Relaxed crystal structures

N (R-3c), relaxed in r2SCAN+D4:
{"group": "R-3c", "cell": {"a": 9.545, "c": 13.255}, "sites": [["N", "12c", 0, 0, 0.0414], ["N", "36f", 0.0547, 0.2653, 0.2266]]}

Zn3WN4 (Pmn21), relaxed in r2SCAN+D4:
{"group": "Pmn2_1", "cell": {"a": 6.498, "b": 5.622, "c": 5.296}, "sites": [["Zn", "2a", 0, 0.1677, 0], ["Zn", "4b", 0.2486, 0.3325, 0.4993], ["W", "2a", 0, 0.8301, 0.5001], ["N", "2a", 0, 0.1438, 0.6165], ["N", "2a", 0, 0.8292, 0.1492], ["N", "4b", 0.2369, 0.6733, 0.6161]]}

Ga2AlN3 (Imm2), relaxed in r2SCAN+D4:
{"group": "Imm2", "cell": {"a": 3.143, "b": 9.43, "c": 4.44}, "sites": [["Ga", "4d", 0, 0.3342, 0], ["Al", "2a", 0, 0, 0.0011], ["N", "2b", 0, 0.5, 0.7368], ["N", "4d", 0, 0.1625, 0.7569]]}

Ga2AlN3 (Cmc21), relaxed in r2SCAN+D4:
{"group": "Cmc2_1", "cell": {"a": 9.449, "b": 5.452, "c": 5.111}, "sites": [["Al", "4a", 0, 0.3354, 0], ["Ga", "8b", 0.1656, 0.8319, 0.0001], ["N", "4a", 0, 0.3424, 0.3692], ["N", "8b", 0.1624, 0.8293, 0.3821]]}

ZnN2H4Te (P21), relaxed in r2SCAN+D4:
{"group": "P2_1", "cell": {"a": 4.189, "b": 6.865, "c": 7.259, "beta": 99.48}, "sites": [["Zn", "2a", 0.2306, 0, 0.4487], ["N", "2a", 0.1615, 0.8785, 0.182], ["N", "2a", 0.3877, 0.952, 0.0686], ["H", "2a", 0.0755, 0.3978, 0.8797], ["H", "2a", 0.1996, 0.7321, 0.1983], ["H", "2a", 0.2883, 0.9346, 0.9312], ["H", "2a", 0.4006, 0.0987, 0.0919], ["Te", "2a", 0.216, 0.3738, 0.3703]]}

ZnN2H4Te (P1), no spin, relaxed in r2SCAN+D4:
{"group": "P1", "cell": {"a": 4.19, "b": 6.87, "c": 7.257, "alpha": 91.48, "beta": 99.45, "gamma": 89.87}, "sites": [["Zn", "1a", 0.2306, 0, 0.4487], ["Zn", "1a", 0.7683, 0.5018, 0.5506], ["N", "1a", 0.1637, 0.8715, 0.1814], ["N", "1a", 0.8396, 0.3867, 0.817], ["N", "1a", 0.3911, 0.9413, 0.0687], ["N", "1a", 0.6147, 0.4635, 0.9313], ["H", "1a", 0.077, 0.4065, 0.8783], ["H", "1a", 0.9273, 0.8905, 0.1194], ["H", "1a", 0.2003, 0.7254, 0.1973], ["H", "1a", 0.8005, 0.2402, 0.8002], ["H", "1a", 0.2886, 0.9258, 0.9311], ["H", "1a", 0.7104, 0.4439, 0.0685], ["H", "1a", 0.4106, 0.0878, 0.0959], ["H", "1a", 0.6083, 0.6103, 0.9126], ["Te", "1a", 0.2156, 0.3711, 0.369], ["Te", "1a", 0.784, 0.8777, 0.6288]]}

Y3GeN2 (P63/mmc), relaxed in r2SCAN+D4:
{"group": "P6_3/mmc", "cell": {"a": 3.496, "c": 19.859}, "sites": [["Y", "2a", 0, 0, 0], ["Y", "4f", "1/3", "2/3", 0.1373], ["Ge", "2b", 0, 0, 0.25], ["N", "4f", "1/3", "2/3", 0.5726]]}

Y3GeN2 (C2/m), relaxed in r2SCAN+D4:
{"group": "C2/m", "cell": {"a": 20.018, "b": 3.464, "c": 6.12, "beta": 95.15}, "sites": [["Y", "4i", 0.6112, 0, 0.0361], ["Y", "4i", 0.1151, 0, 0.5395], ["Y", "4i", 0.2493, 0, 0.2456], ["Ge", "4i", 0.0012, 0, 0.2053], ["N", "4i", 0.676, 0, 0.397], ["N", "4i", 0.1799, 0, 0.8947]]}
